Relaxed surfaces of CoVO4 (C2/m)

Miller indices refer to the conventional cell with roughly a = 11.6 Å, b = 3.7 Å, c = 6.3 Å, beta = 107.9°. A slab's termination, or an adsorbate's site, needn't be the most stable one. Unless it was free, the lattice is the bulk crystal's, which may come from another functional.

A (001) slab (8 Co, 32 O and 8 V atoms), relaxed in r2SCAN+U:
48
Lattice="1.8356 5.8078 0 -7.3425 0 0 0 0 24.8238" pbc="T T F"
O -3.681 0.146 7.304
O -0.008 0.146 7.304
O -3.675 3.696 7.304
O -0.003 3.696 7.304
O -5.511 2.186 7.503
O -1.839 2.186 7.5
Co -5.513 4.043 7.583
Co -1.842 4.043 7.582
V -3.681 1.731 7.869
V -0.01 1.731 7.871
O -5.513 4.164 9.378
O -1.84 4.161 9.377
O -3.676 1.676 9.503
O -0.007 1.676 9.504
V -5.512 4.117 11.023
V -1.841 4.116 11.021
O -3.68 3.664 11.293
O -0.009 3.664 11.294
Co -3.678 1.787 11.365
Co -0.006 1.787 11.366
O -5.51 5.73 11.529
O -1.838 5.73 11.525
O -5.514 2.093 11.575
O -1.843 2.093 11.575
O -3.677 1.795 13.269
O -0.006 1.796 13.269
O -5.518 3.967 13.317
O -1.846 3.968 13.316
O -5.511 0.224 13.55
Co -5.513 2.101 13.479
Co -1.843 2.103 13.478
O -1.84 0.226 13.55
V -5.516 5.58 13.822
V -1.845 5.581 13.822
O -5.514 2.213 15.34
O -1.842 2.212 15.34
O -5.514 5.536 15.466
O -1.842 5.535 15.466
V -5.509 2.16 16.974
V -1.838 2.16 16.973
O -3.679 1.704 17.342
O -0.007 1.706 17.343
Co -5.512 5.655 17.261
Co -1.84 5.655 17.261
O -5.514 0.195 17.538
O -1.844 0.194 17.538
O -5.513 3.745 17.539
O -1.843 3.744 17.539

A (001) slab (8 Co, 32 O and 8 V atoms, net moment 16 μB), relaxed in r2SCAN+U:
48
Lattice="1.8356 5.8078 0 -7.3425 0 0 0 0 24.8238" pbc="T T F"
O -7.194 0.1 7.146
O -3.741 0.166 7.115
O -3.549 3.519 7.133
O -0.069 3.566 7.187
O -5.499 2.199 7.423
Co -5.468 4.122 7.45
Co -1.822 4.086 7.48
O -1.801 1.888 7.589
V -3.719 1.698 7.808
V -0.066 1.712 7.822
O -5.506 4.21 9.391
O -1.844 4.209 9.402
O -3.75 1.611 9.452
O 0.08 1.641 9.455
V -5.509 4.122 11.023
V -1.843 4.115 11.033
Co -3.685 1.778 11.343
O -3.678 3.656 11.272
O -0.008 3.665 11.279
Co 0.003 1.791 11.353
O -5.502 5.734 11.524
O -1.843 5.728 11.539
O -5.515 2.096 11.587
O -1.841 2.087 11.566
O -3.675 1.793 13.259
O -0.007 1.804 13.277
O -5.508 3.969 13.304
O -1.851 3.964 13.319
Co -5.504 2.112 13.5
Co -1.849 2.099 13.491
O -5.512 0.235 13.57
O -1.839 0.224 13.566
V -5.512 5.582 13.811
V -1.846 5.576 13.821
O -5.447 2.277 15.39
O -1.928 2.25 15.389
O -5.509 5.488 15.442
O -1.85 5.487 15.452
V -5.476 2.191 17.034
V -1.785 2.179 17.021
O -0.048 1.995 17.257
O -3.692 1.693 17.418
Co -5.534 5.612 17.365
Co -1.889 5.579 17.393
O -1.782 0.323 17.656
O -5.64 0.371 17.711
O -5.454 3.725 17.726
O -1.993 3.79 17.698

A (001) slab with H added as an adsorbate (8 Co, 1 H, 32 O and 8 V atoms, net moment 9 μB), relaxed in r2SCAN+U with the first 14 atoms held:
49
Lattice="1.8356 5.8078 0 -7.3425 0 0 0 0 24.8238" pbc="T T F"
O -3.684 0.169 5.921
O -0.015 0.168 5.919
O -3.684 3.64 5.852
O -0.013 3.64 5.853
O -5.522 2.168 6.165
O -1.85 2.169 6.168
Co -5.533 4.078 6.165
Co -1.861 4.079 6.166
V -3.684 1.74 6.544
V -0.012 1.738 6.544
O -5.502 4.144 8.14
O -1.837 4.147 8.14
O -3.682 1.675 8.177
O -0.009 1.673 8.176
V -5.503 4.109 9.764
V -1.832 4.111 9.766
O -3.676 3.66 10.039
O -0.003 3.654 10.033
Co -3.676 1.787 10.093
Co -0.003 1.781 10.085
O -5.508 5.727 10.245
O -1.834 5.731 10.248
O -5.509 2.085 10.319
O -1.841 2.082 10.313
O -3.674 1.797 12.014
O -0.003 1.788 11.99
O -5.518 3.96 12.086
O -1.84 3.957 12.057
Co -5.519 2.094 12.232
Co -1.832 2.094 12.224
O -5.509 0.219 12.29
O -1.838 0.222 12.293
V -1.84 5.574 12.548
V -5.511 5.575 12.569
O -5.59 2.236 14.138
O -1.751 2.234 14.134
O -5.508 5.549 14.199
O -1.841 5.508 14.173
V -5.445 2.061 15.764
V -1.902 2.154 15.756
O -3.66 1.718 16.01
Co -1.846 5.625 16.146
Co -5.538 5.417 16.16
O -0.035 1.874 16.339
O -1.911 3.711 16.43
O -5.493 0.285 16.463
O -1.878 0.291 16.454
O -5.457 3.538 16.563
H -0.012 2.264 17.225

A (001) slab with H added as an adsorbate (8 Co, 1 H, 32 O and 8 V atoms, net moment 7 μB), relaxed in r2SCAN+U with the first 14 atoms held:
49
Lattice="1.8356 5.8078 0 -7.3425 0 0 0 0 24.8238" pbc="T T F"
O -3.684 0.169 5.921
O -0.015 0.168 5.919
O -3.684 3.64 5.852
O -0.013 3.64 5.853
O -5.522 2.168 6.165
O -1.85 2.169 6.168
Co -5.533 4.078 6.165
Co -1.861 4.079 6.166
V -3.684 1.74 6.544
V -0.012 1.738 6.544
O -5.502 4.144 8.14
O -1.837 4.147 8.14
O -3.682 1.675 8.177
O -0.009 1.673 8.176
V -5.503 4.107 9.764
V -1.83 4.108 9.766
O -3.676 3.659 10.036
O -0.003 3.654 10.032
Co -3.671 1.783 10.088
Co -0.007 1.781 10.09
O -1.822 5.729 10.246
O -5.511 2.086 10.307
O -1.839 2.082 10.323
O -5.518 5.728 10.256
O -3.673 1.787 11.997
O -0.003 1.795 12.005
O -5.514 3.963 12.068
O -1.845 3.954 12.053
Co -5.509 2.1 12.214
Co -1.844 2.096 12.249
O -5.513 0.226 12.253
O -1.825 0.217 12.344
V -1.851 5.57 12.547
V -5.501 5.577 12.555
O -5.509 2.234 14.1
O -1.893 2.244 14.16
O -5.408 5.519 14.197
O -1.911 5.49 14.167
V -5.53 2.226 15.736
V -1.936 2.071 15.8
O -3.8 1.744 16.135
O 0.027 1.679 16.077
Co -1.798 5.42 16.111
Co 1.732 5.658 16.066
O -5.673 3.782 16.31
O -1.822 0.268 16.502
O -5.6 0.004 16.635
O -1.82 3.543 16.563
H -3.799 5.771 17.601

A (001) slab with H added as an adsorbate (8 Co, 1 H, 32 O and 8 V atoms, net moment 11 μB), relaxed in r2SCAN+U with the first 14 atoms held:
49
Lattice="1.8356 5.8078 0 -7.3425 0 0 0 0 24.8238" pbc="T T F"
O -3.684 0.169 5.921
O -0.015 0.168 5.919
O -3.684 3.64 5.852
O -0.013 3.64 5.853
O -5.522 2.168 6.165
O -1.85 2.169 6.168
Co -5.533 4.078 6.165
Co -1.861 4.079 6.166
V -3.684 1.74 6.544
V -0.012 1.738 6.544
O -5.502 4.144 8.14
O -1.837 4.147 8.14
O -3.682 1.675 8.177
O -0.009 1.673 8.176
V -5.502 4.082 9.757
V -1.83 4.096 9.767
O -3.665 3.648 10.044
O -0.012 3.647 10.046
Co -3.677 1.777 10.092
Co 0.002 1.768 10.096
O -5.511 2.112 10.21
O -1.838 2.066 10.349
O -5.496 5.705 10.283
O -1.84 5.714 10.271
O -3.66 1.776 12.021
O -0.011 1.771 12.03
O -5.492 3.948 12.128
O -1.846 3.938 12.103
O -5.506 0.243 12.32
Co -5.502 2.081 12.319
Co -1.839 2.078 12.275
O -1.829 0.194 12.36
V -5.512 5.569 12.606
V -1.826 5.556 12.574
O -1.863 2.217 14.2
O -5.431 5.525 14.237
O -1.903 5.518 14.197
O -5.576 2.366 14.318
V -1.928 2.071 15.844
V -5.524 2.232 15.929
Co -1.811 5.418 16.135
O 0.006 1.673 16.239
O -3.776 1.77 16.196
Co 1.724 5.625 16.229
O -1.86 0.28 16.535
O -1.807 3.56 16.592
O -5.636 3.774 16.59
O -5.551 0.064 16.745
H -3.72 5.777 17.706

A (001) slab with H added as an adsorbate (8 Co, 1 H, 32 O and 8 V atoms, net moment 7 μB), relaxed in r2SCAN+U with the first 14 atoms held:
49
Lattice="1.8356 5.8078 0 -7.3425 0 0 0 0 24.8238" pbc="T T F"
O -3.684 0.169 5.921
O -0.015 0.168 5.919
O -3.684 3.64 5.852
O -0.013 3.64 5.853
O -5.522 2.168 6.165
O -1.85 2.169 6.168
Co -5.533 4.078 6.165
Co -1.861 4.079 6.166
V -3.684 1.74 6.544
V -0.012 1.738 6.544
O -5.502 4.144 8.14
O -1.837 4.147 8.14
O -3.682 1.675 8.177
O -0.009 1.673 8.176
V -5.501 4.112 9.766
V -1.829 4.114 9.766
O -3.674 3.66 10.037
O -0.003 3.658 10.032
Co -3.671 1.786 10.089
Co -0.003 1.785 10.089
O -5.506 5.731 10.245
O -1.827 5.733 10.241
O -5.509 2.081 10.316
O -1.837 2.085 10.32
O -3.671 1.795 12.003
O 0 1.795 12.004
O -5.517 3.952 12.062
O -1.838 3.963 12.061
Co -5.509 2.09 12.22
Co -1.839 2.103 12.233
O -5.501 0.219 12.284
O -1.836 0.23 12.297
V -5.51 5.573 12.549
V -1.834 5.577 12.559
O -5.501 2.203 14.148
O -1.855 2.271 14.165
O -5.497 5.517 14.169
O -1.826 5.515 14.182
V -5.595 2.05 15.763
V -1.863 2.25 15.797
O 0.032 1.984 16.139
Co -5.542 5.69 16.111
O -3.679 1.823 16.217
Co -1.792 5.772 16.156
O -5.485 0.272 16.3
O -1.824 0.357 16.449
O -1.883 3.825 16.417
O -5.289 3.746 16.58
H -4.369 3.722 16.884

A (001) slab with H added as an adsorbate (8 Co, 1 H, 32 O and 8 V atoms, net moment 9 μB), relaxed in r2SCAN+U with the first 14 atoms held:
49
Lattice="1.8356 5.8078 0 -7.3425 0 0 0 0 24.8238" pbc="T T F"
O -3.684 0.169 5.921
O -0.015 0.168 5.919
O -3.684 3.64 5.852
O -0.013 3.64 5.853
O -5.522 2.168 6.165
O -1.85 2.169 6.168
Co -5.533 4.078 6.165
Co -1.861 4.079 6.166
V -3.684 1.74 6.544
V -0.012 1.738 6.544
O -5.502 4.144 8.14
O -1.837 4.147 8.14
O -3.682 1.675 8.177
O -0.009 1.673 8.176
V -5.508 4.116 9.766
V -1.834 4.114 9.767
O -3.674 3.671 10.031
O -0.002 3.666 10.027
Co -3.673 1.788 10.087
Co -0.007 1.787 10.087
O -5.51 2.095 10.318
O -1.839 2.092 10.328
O -5.523 5.737 10.252
O -1.829 5.737 10.252
O -3.674 1.796 12.002
O -0.004 1.798 12.004
O -5.511 3.969 12.065
O -1.838 3.962 12.055
Co -5.511 2.111 12.227
O -5.513 0.23 12.267
O -1.835 0.222 12.348
Co -1.842 2.106 12.255
V -1.847 5.579 12.549
V -5.499 5.586 12.562
O -5.52 2.254 14.13
O -1.866 2.261 14.166
O -5.424 5.532 14.193
O -1.911 5.506 14.174
V -1.913 2.073 15.802
V -5.507 2.2 15.763
O 0.039 1.67 16.106
O -3.774 1.762 16.112
Co -1.786 5.404 16.106
Co 1.748 5.611 16.143
O -5.643 3.748 16.396
O -1.83 0.29 16.502
O -1.786 3.541 16.586
O -5.547 0.072 16.691
H -5.55 0.066 17.656

A (001) slab with H added as an adsorbate (8 Co, 1 H, 32 O and 8 V atoms, net moment 9 μB), relaxed in r2SCAN+U with the first 14 atoms held:
49
Lattice="1.8356 5.8078 0 -7.3425 0 0 0 0 24.8238" pbc="T T F"
O -3.684 0.169 5.921
O -0.015 0.168 5.919
O -3.684 3.64 5.852
O -0.013 3.64 5.853
O -5.522 2.168 6.165
O -1.85 2.169 6.168
Co -5.533 4.078 6.165
Co -1.861 4.079 6.166
V -3.684 1.74 6.544
V -0.012 1.738 6.544
O -5.502 4.144 8.14
O -1.837 4.147 8.14
O -3.682 1.675 8.177
O -0.009 1.673 8.176
V -5.503 4.112 9.766
V -1.833 4.117 9.767
O -3.673 3.669 10.032
O 0 3.668 10.028
Co -3.672 1.789 10.088
Co -0.003 1.788 10.087
O -1.836 5.738 10.247
O -5.509 2.09 10.32
O -1.838 2.096 10.324
O -5.508 5.734 10.253
O -3.673 1.799 12.002
O -0.001 1.798 12.002
O -5.514 3.954 12.062
O -1.834 3.97 12.073
Co -5.509 2.094 12.236
Co -1.837 2.112 12.242
O -5.51 0.217 12.3
O -1.837 0.231 12.287
V -5.516 5.576 12.535
V -1.834 5.589 12.564
O -5.487 2.202 14.156
O -1.84 2.278 14.157
O -5.533 5.518 14.163
O -1.811 5.566 14.188
V -5.613 2.017 15.778
V -1.852 2.268 15.795
O 0.04 2.081 16.113
Co -5.565 5.481 16.079
O -3.638 1.814 16.185
Co -1.758 5.764 16.177
O -5.489 0.292 16.339
O -1.901 3.849 16.436
O -1.797 0.413 16.483
O -5.224 3.642 16.704
H -4.285 3.619 16.948

A (001) slab (8 Co, 32 O and 8 V atoms, net moment 8 μB), relaxed in r2SCAN+U with the first 14 atoms held:
48
Lattice="1.8356 5.8078 0 -7.3425 0 0 0 0 24.8238" pbc="T T F"
O -3.684 0.169 5.921
O -0.015 0.168 5.919
O -3.684 3.64 5.852
O -0.013 3.64 5.853
O -5.522 2.168 6.165
O -1.85 2.169 6.168
Co -5.533 4.078 6.165
Co -1.861 4.079 6.166
V -3.684 1.74 6.544
V -0.012 1.738 6.544
O -5.502 4.144 8.14
O -1.837 4.147 8.14
O -3.682 1.675 8.177
O -0.009 1.673 8.176
V -5.505 4.116 9.766
V -1.834 4.116 9.766
O -3.672 3.669 10.032
O -0.001 3.669 10.03
Co -3.673 1.788 10.087
Co -0.002 1.788 10.087
O -5.508 5.736 10.248
O -5.509 2.094 10.322
O -1.837 2.094 10.321
O -1.837 5.736 10.25
O -3.673 1.798 12
O -0.001 1.798 12
O -5.509 3.963 12.072
O -1.837 3.963 12.073
Co -5.509 2.103 12.235
Co -1.838 2.103 12.234
O -5.508 0.223 12.291
O -1.836 0.223 12.291
V -5.505 5.584 12.556
V -1.833 5.584 12.556
O -5.514 2.218 14.144
O -1.841 2.217 14.144
O -5.503 5.554 14.183
O -1.832 5.556 14.182
V -5.516 2.153 15.777
V -1.846 2.152 15.777
O -3.683 1.723 16.151
O -0.012 1.723 16.154
Co -5.529 5.62 16.158
Co -1.857 5.618 16.156
O -5.52 3.723 16.402
O -1.848 3.722 16.402
O -5.517 0.252 16.47
O -1.847 0.252 16.471
